Relaxed structures: Fm-3m LuN(100) on Pmc21 AlGaN2(100) [wurtzite (11-20)]

5 cells of LuN(100) on 2 of AlGaN2(100), with [031] along [01-1]; the film is strained by +3.1% and −3.5% in the plane and +0.3% along its normal. The learned potential PET-MAD placed the film on the substrate, for up to three pairs of terminations. DFT then relaxed up to 6 Å on each side of the interface, with the rest of the substrate held and the rest of the film rigid, and the same atoms of each slab alone.

The interface (24 Al, 24 Ga, 50 Lu and 98 N atoms), relaxed in r2SCAN+rVV10:
196
Lattice="5.0877 5.4351 0 -5.0877 5.4351 0 0 0 53.76" pbc="T T F"
N 0.616 0.947 6.544
N -1.93 4.485 6.544
N 3.158 4.485 6.544
N 0.616 6.382 6.544
Ga -0.12 4.695 6.724
Ga -2.664 6.171 6.724
Ga 2.424 6.171 6.724
Ga -0.12 10.13 6.724
Al 0.004 1.836 8.052
Al -2.543 3.597 8.051
N 0.656 3.588 8.078
Al 2.545 3.597 8.051
N -1.884 7.28 8.077
Al 0.004 7.271 8.052
N 3.203 7.28 8.077
N 0.656 9.024 8.078
N 0.579 0.952 9.654
N -1.966 4.481 9.653
Ga -0.004 4.528 9.678
N 3.122 4.481 9.653
Ga -2.547 6.341 9.677
Ga 2.541 6.341 9.677
N 0.579 6.388 9.654
Ga -0.004 9.963 9.678
Al -0.002 1.818 11.228
Al -2.546 3.617 11.228
N 0.649 3.585 11.227
Al 2.541 3.617 11.228
N -1.894 7.285 11.227
Al -0.002 7.253 11.228
N 3.194 7.285 11.227
N 0.649 9.02 11.227
N 0.58 0.944 12.796
N -1.963 4.491 12.796
Ga -0.002 4.52 12.796
N 3.124 4.491 12.796
Ga -2.546 6.35 12.796
N 0.58 6.379 12.796
Ga 2.542 6.35 12.796
Ga -0.002 9.955 12.796
Al 0 1.816 14.367
Al -2.544 3.619 14.367
N 0.655 3.581 14.367
Al 2.544 3.619 14.367
N -1.889 7.289 14.367
Al 0 7.251 14.367
N 3.199 7.289 14.367
N 0.655 9.017 14.367
N 0.58 0.944 15.938
N -1.963 4.491 15.938
Ga -0.002 4.52 15.938
N 3.124 4.491 15.938
Ga -2.546 6.35 15.938
N 0.58 6.379 15.938
Ga 2.542 6.35 15.938
Ga -0.002 9.955 15.938
Al 0 1.816 17.509
Al -2.544 3.619 17.509
N 0.655 3.581 17.509
Al 2.544 3.619 17.509
N -1.889 7.289 17.509
Al 0 7.251 17.509
N 3.199 7.289 17.509
N 0.655 9.017 17.509
N 3.137 4.506 19.04
N 0.577 0.951 19.1
N -1.967 4.485 19.107
Ga -0.008 4.508 19.085
Ga -2.554 6.338 19.077
N 0.594 6.363 19.053
Ga 2.554 6.362 19.083
Ga 0.007 9.964 19.083
Al 2.552 3.609 20.562
N -1.897 7.262 20.645
Al -0.002 7.257 20.578
Al 0.001 1.817 20.697
Al -2.558 3.621 20.706
N 0.655 3.587 20.666
N 3.198 7.304 20.651
N 0.641 9.033 20.658
N 3.166 4.558 22.067
Ga -0.088 4.54 22.233
N 0.566 6.368 22.151
Ga 2.565 6.375 22.233
N 0.598 0.958 22.307
Ga -2.577 6.301 22.269
Ga 0.043 9.983 22.292
N -2.006 4.435 22.367
Al 2.318 3.624 23.337
Al -0.233 7.464 23.375
N -1.999 7.485 23.692
N 0.586 3.711 23.807
N 3.329 7.053 23.819
N 0.713 8.919 23.78
Al 0.084 1.92 23.931
Al -2.581 3.248 23.979
N 0.501 1.794 25.879
N -2.499 3.237 25.997
Lu -0.404 4.293 26.013
Lu 3.48 6.211 26.017
Lu 2.6 2.88 26.117
Lu -3.621 5.184 26.115
Lu 0.518 7.44 26.243
N 1.485 5.374 26.254
N -1.45 6.292 26.262
N -0.642 9.593 26.273
Lu 0.481 1.957 28.426
N 2.516 2.998 28.434
Lu -2.502 3.058 28.425
N -0.482 4.1 28.43
N -3.573 5.224 28.411
Lu 1.541 5.207 28.45
Lu -1.535 6.291 28.474
N 3.554 6.359 28.455
N 0.525 7.442 28.457
Lu -0.524 9.58 28.466
N 0.507 1.962 30.797
N -2.545 3.049 30.797
Lu 2.542 3.049 30.797
Lu -0.51 4.136 30.797
Lu -3.563 5.223 30.797
N 1.525 5.223 30.797
N -1.528 6.31 30.797
Lu 3.56 6.31 30.797
Lu 0.507 7.397 30.797
N -0.51 9.571 30.797
Lu 0.507 1.962 33.162
Lu -2.545 3.049 33.162
N 2.542 3.049 33.162
N -0.51 4.136 33.162
N -3.563 5.223 33.162
Lu 1.525 5.223 33.162
Lu -1.528 6.31 33.162
N 3.56 6.31 33.162
N 0.507 7.397 33.162
Lu -0.51 9.571 33.162
N 0.507 1.962 35.526
N -2.545 3.049 35.526
Lu 2.542 3.049 35.526
Lu -0.51 4.136 35.526
Lu -3.563 5.223 35.526
N 1.525 5.223 35.526
N -1.528 6.31 35.526
Lu 3.56 6.31 35.526
Lu 0.507 7.397 35.526
N -0.51 9.571 35.526
Lu 0.507 1.962 37.89
Lu -2.545 3.049 37.89
N 2.542 3.049 37.89
N -0.51 4.136 37.89
N -3.563 5.223 37.89
Lu 1.525 5.223 37.89
Lu -1.528 6.31 37.89
N 3.56 6.31 37.89
N 0.507 7.397 37.89
Lu -0.51 9.571 37.89
N 0.507 1.962 40.254
N -2.545 3.049 40.254
Lu 2.542 3.049 40.254
Lu -0.51 4.136 40.254
Lu -3.563 5.223 40.254
N 1.525 5.223 40.254
N -1.528 6.31 40.254
Lu 3.56 6.31 40.254
Lu 0.507 7.397 40.254
N -0.51 9.571 40.254
Lu 0.507 1.962 42.618
Lu -2.545 3.049 42.618
N 2.542 3.049 42.618
N -0.51 4.136 42.618
N -3.563 5.223 42.618
Lu 1.525 5.223 42.618
Lu -1.528 6.31 42.618
N 3.56 6.31 42.618
N 0.507 7.397 42.618
Lu -0.51 9.571 42.618
N 0.508 1.965 44.977
Lu 2.544 3.05 44.959
N -2.545 3.052 44.977
Lu -0.509 4.137 44.959
Lu -3.561 5.224 44.959
N 1.526 5.226 44.977
N -1.527 6.313 44.977
Lu 3.562 6.311 44.959
Lu 0.509 7.398 44.959
N -0.509 9.574 44.977
Lu 0.509 1.964 47.261
Lu -2.544 3.051 47.261
N 2.544 3.051 47.258
N -0.509 4.138 47.258
N -3.561 5.225 47.258
Lu 1.526 5.225 47.261
Lu -1.526 6.312 47.261
N 3.562 6.312 47.258
N 0.509 7.399 47.258
Lu -0.509 9.573 47.261

The strained slab of Fm-3m LuN(100) alone (50 Lu and 50 N atoms), relaxed in r2SCAN+rVV10:
100
Lattice="5.0877 5.4351 0 -5.0877 5.4351 0 0 0 34.56" pbc="T T F"
N 0.461 1.95 6.745
N -2.592 3.037 6.745
Lu 2.496 3.036 6.718
Lu -0.556 4.123 6.718
Lu -3.609 5.21 6.718
N 1.479 5.211 6.745
N -1.574 6.298 6.745
Lu 3.514 6.297 6.718
Lu 0.461 7.384 6.718
N -0.557 9.559 6.745
Lu 0.461 1.948 9.015
Lu -2.591 3.035 9.015
N 2.496 3.037 9.008
N -0.557 4.124 9.008
N -3.609 5.211 9.008
Lu 1.479 5.21 9.015
Lu -1.574 6.296 9.015
N 3.514 6.298 9.008
N 0.461 7.385 9.008
Lu -0.556 9.558 9.015
N 0.461 1.949 11.37
N -2.592 3.036 11.37
Lu 2.496 3.036 11.37
Lu -0.556 4.123 11.37
Lu -3.609 5.21 11.37
N 1.479 5.21 11.37
N -1.574 6.297 11.37
Lu 3.514 6.297 11.37
Lu 0.461 7.384 11.37
N -0.557 9.558 11.37
Lu 0.461 1.949 13.734
Lu -2.592 3.036 13.734
N 2.496 3.036 13.734
N -0.556 4.123 13.734
N -3.609 5.21 13.734
Lu 1.479 5.21 13.734
Lu -1.574 6.297 13.734
N 3.514 6.297 13.734
N 0.461 7.384 13.734
Lu -0.557 9.558 13.734
N 0.461 1.949 16.099
N -2.592 3.036 16.099
Lu 2.496 3.036 16.099
Lu -0.556 4.123 16.099
Lu -3.609 5.21 16.099
N 1.479 5.21 16.099
N -1.574 6.297 16.099
Lu 3.514 6.297 16.099
Lu 0.461 7.384 16.099
N -0.557 9.558 16.099
Lu 0.461 1.949 18.463
Lu -2.592 3.036 18.463
N 2.496 3.036 18.463
N -0.556 4.123 18.463
N -3.609 5.21 18.463
Lu 1.479 5.21 18.463
Lu -1.574 6.297 18.463
N 3.514 6.297 18.463
N 0.461 7.384 18.463
Lu -0.557 9.558 18.463
N 0.461 1.949 20.827
N -2.592 3.036 20.827
Lu 2.496 3.036 20.827
Lu -0.556 4.123 20.827
Lu -3.609 5.21 20.827
N 1.479 5.21 20.827
N -1.574 6.297 20.827
Lu 3.514 6.297 20.827
Lu 0.461 7.384 20.827
N -0.557 9.558 20.827
Lu 0.461 1.949 23.191
Lu -2.592 3.036 23.191
N 2.496 3.036 23.191
N -0.556 4.123 23.191
N -3.609 5.21 23.191
Lu 1.479 5.21 23.191
Lu -1.574 6.297 23.191
N 3.514 6.297 23.191
N 0.461 7.384 23.191
Lu -0.557 9.558 23.191
Lu 2.498 3.037 25.531
Lu -0.555 4.124 25.531
Lu -3.608 5.211 25.531
Lu 3.515 6.298 25.531
Lu 0.463 7.385 25.531
N 0.462 1.952 25.55
N -2.591 3.039 25.55
N 1.479 5.213 25.55
N -1.573 6.3 25.55
N -0.556 9.561 25.55
Lu 0.462 1.951 27.834
Lu -2.59 3.038 27.834
N 2.498 3.038 27.831
N -0.555 4.125 27.831
N -3.607 5.212 27.831
Lu 1.48 5.212 27.834
Lu -1.573 6.299 27.834
N 3.515 6.299 27.831
N 0.463 7.386 27.831
Lu -0.555 9.56 27.834

The interface (24 Al, 24 Ga, 50 Lu and 98 N atoms), relaxed in r2SCAN+rVV10:
196
Lattice="5.0877 5.4351 0 -5.0877 5.4351 0 0 0 53.76" pbc="T T F"
N 0.689 3.591 6.518
N -1.853 7.279 6.517
N 3.234 7.279 6.517
N 0.689 9.027 6.518
Al -0.094 1.993 6.729
Al -2.639 3.441 6.732
Al 2.449 3.441 6.732
Al -0.094 7.428 6.729
Ga 0.01 4.534 8.035
Ga -2.534 6.335 8.034
Ga 2.554 6.335 8.034
Ga 0.01 9.969 8.035
N 0.597 0.937 8.086
N -1.947 4.497 8.087
N 3.14 4.497 8.087
N 0.597 6.372 8.086
Al 0.003 1.819 9.676
Al -2.542 3.615 9.677
N 0.65 3.593 9.651
Al 2.545 3.615 9.677
N -1.893 7.277 9.651
Al 0.003 7.254 9.676
N 3.195 7.277 9.651
N 0.65 9.028 9.651
N 0.588 0.94 11.229
N -1.956 4.494 11.229
Ga 0.003 4.521 11.226
N 3.132 4.494 11.229
Ga -2.541 6.348 11.226
Ga 2.547 6.348 11.226
N 0.588 6.375 11.229
Ga 0.004 9.956 11.226
Al 0 1.816 12.794
Al -2.544 3.619 12.794
N 0.655 3.581 12.794
Al 2.544 3.619 12.794
N -1.889 7.289 12.794
Al 0 7.251 12.794
N 3.199 7.289 12.794
N 0.655 9.017 12.794
N 0.58 0.944 14.365
N -1.963 4.491 14.365
Ga -0.002 4.52 14.365
N 3.124 4.491 14.365
Ga -2.546 6.35 14.365
N 0.58 6.379 14.365
Ga 2.542 6.35 14.365
Ga -0.002 9.955 14.365
Al 0 1.816 15.936
Al -2.544 3.619 15.936
N 0.655 3.581 15.936
Al 2.544 3.619 15.936
N -1.889 7.289 15.936
Al 0 7.251 15.936
N 3.199 7.289 15.936
N 0.655 9.017 15.936
N 0.58 0.944 17.506
N -1.963 4.491 17.506
Ga -0.002 4.52 17.506
N 3.124 4.491 17.506
Ga -2.546 6.35 17.506
N 0.58 6.379 17.506
Ga 2.542 6.35 17.506
Ga -0.002 9.955 17.506
Al 0.005 1.826 19.076
Al -2.536 3.628 19.078
N 0.644 3.596 19.096
Al 2.535 3.606 19.077
Al -0.009 7.243 19.081
N -1.898 7.278 19.098
N 3.2 7.291 19.055
N 0.66 9.009 19.062
N 0.582 0.951 20.633
N -1.964 4.512 20.642
N 3.126 4.464 20.642
Ga 2.538 6.324 20.578
Ga 0 9.965 20.591
Ga -0.008 4.523 20.694
Ga -2.554 6.359 20.701
N 0.575 6.382 20.657
N 3.245 7.324 22.095
Al 0.057 1.832 22.247
Al -2.508 3.625 22.214
Al -0.075 7.264 22.232
N 0.653 9.005 22.185
N 0.663 3.595 22.283
Al 2.515 3.594 22.259
N -1.933 7.254 22.349
Ga 2.336 6.395 23.408
Ga -0.22 10.142 23.419
N 0.681 0.853 23.708
N 3.034 4.691 23.681
N -1.811 4.269 23.78
N 0.521 6.446 23.77
Ga 0.093 4.576 23.918
Ga -2.565 5.994 23.936
N 0.513 4.486 25.944
Lu -1.594 3.434 26.008
Lu -0.401 6.939 26.009
Lu 1.48 2.409 26.105
Lu 2.619 5.551 26.133
N -2.502 5.884 26.052
N -0.617 1.376 26.27
N 1.51 8.001 26.252
N -1.438 8.948 26.262
Lu 0.533 10.077 26.253
N 1.526 2.446 28.414
Lu 0.492 4.614 28.424
Lu -2.491 5.714 28.43
N 2.532 5.657 28.439
N -0.472 6.759 28.44
Lu -0.509 1.371 28.468
N -1.522 3.573 28.456
Lu 1.554 7.858 28.455
Lu -1.524 8.941 28.478
N 0.538 10.087 28.456
N -0.498 1.355 30.8
Lu 1.537 2.442 30.8
Lu -1.515 3.529 30.8
N 0.52 4.616 30.8
N -2.533 5.703 30.8
Lu 2.555 5.703 30.8
Lu -0.498 6.79 30.8
N 1.537 7.877 30.8
N -1.515 8.964 30.8
Lu 0.52 10.051 30.8
Lu -0.498 1.355 33.164
N 1.537 2.442 33.164
N -1.515 3.529 33.164
Lu 0.52 4.616 33.164
Lu -2.533 5.703 33.164
N 2.555 5.703 33.164
N -0.498 6.79 33.164
Lu 1.537 7.877 33.164
Lu -1.515 8.964 33.164
N 0.52 10.051 33.164
N -0.498 1.355 35.528
Lu 1.537 2.442 35.528
Lu -1.515 3.529 35.528
N 0.52 4.616 35.528
N -2.533 5.703 35.528
Lu 2.555 5.703 35.528
Lu -0.498 6.79 35.528
N 1.537 7.877 35.528
N -1.515 8.964 35.528
Lu 0.52 10.051 35.528
Lu -0.498 1.355 37.893
N 1.537 2.442 37.893
N -1.515 3.529 37.893
Lu 0.52 4.616 37.893
Lu -2.533 5.703 37.893
N 2.555 5.703 37.893
N -0.498 6.79 37.893
Lu 1.537 7.877 37.893
Lu -1.515 8.964 37.893
N 0.52 10.051 37.893
N -0.498 1.355 40.257
Lu 1.537 2.442 40.257
Lu -1.515 3.529 40.257
N 0.52 4.616 40.257
N -2.533 5.703 40.257
Lu 2.555 5.703 40.257
Lu -0.498 6.79 40.257
N 1.537 7.877 40.257
N -1.515 8.964 40.257
Lu 0.52 10.051 40.257
Lu -0.498 1.355 42.621
N 1.537 2.442 42.621
N -1.515 3.529 42.621
Lu 0.52 4.616 42.621
Lu -2.533 5.703 42.621
N 2.555 5.703 42.621
N -0.498 6.79 42.621
Lu 1.537 7.877 42.621
Lu -1.515 8.964 42.621
N 0.52 10.051 42.621
N -0.497 1.358 44.98
Lu 1.539 2.443 44.961
Lu -1.514 3.53 44.961
N 0.521 4.619 44.98
N -2.532 5.706 44.98
Lu 2.556 5.704 44.961
Lu -0.496 6.791 44.961
N 1.538 7.88 44.98
N -1.515 8.967 44.98
Lu 0.521 10.052 44.961
Lu -0.496 1.357 47.264
N 1.539 2.444 47.261
N -1.514 3.531 47.261
Lu 0.521 4.618 47.264
Lu -2.532 5.705 47.264
N 2.556 5.705 47.261
N -0.496 6.792 47.261
Lu 1.539 7.879 47.264
Lu -1.514 8.966 47.264
N 0.521 10.053 47.261
